Relaxed structures from a DFT study of gaseous SiH(NCO); name: hydrido(isocyanato)silicon

They can include metastable forms and fragments. An ion may have rearranged or come apart. Learned potentials proposed many of the starting structures.

The neutral form of SiH(NCO) (1 C, 1 H, 1 N, 1 O and 1 Si atoms, singlet), relaxed in ωB97X-D3(BJ):
5
pbc="F F F"
Si -0.517 -0.659 -1.4
H -1.727 -1.383 -0.827
O 1.491 1.336 1.377
C 0.767 0.692 0.733
N -0.015 0.014 0.117

The cation of SiH(NCO) (1 C, 1 H, 1 N, 1 O and 1 Si atoms, charge +1, doublet), relaxed in ωB97X-D3(BJ):
5
pbc="F F F"
Si -0.462 -0.319 -1.395
H -0.5 -1.774 -1.745
O 0.597 1.373 1.96
C 0.325 0.729 1.063
N 0.041 -0.01 0.118

The anion of SiH(NCO) (1 C, 1 H, 1 N, 1 O and 1 Si atoms, charge -1, doublet), relaxed in ωB97X-D3(BJ):
5
pbc="F F F"
Si -0.632 -0.788 -1.448
H -1.82 -1.347 -0.641
O 1.528 1.364 1.397
C 0.82 0.711 0.686
N 0.105 0.061 0.006
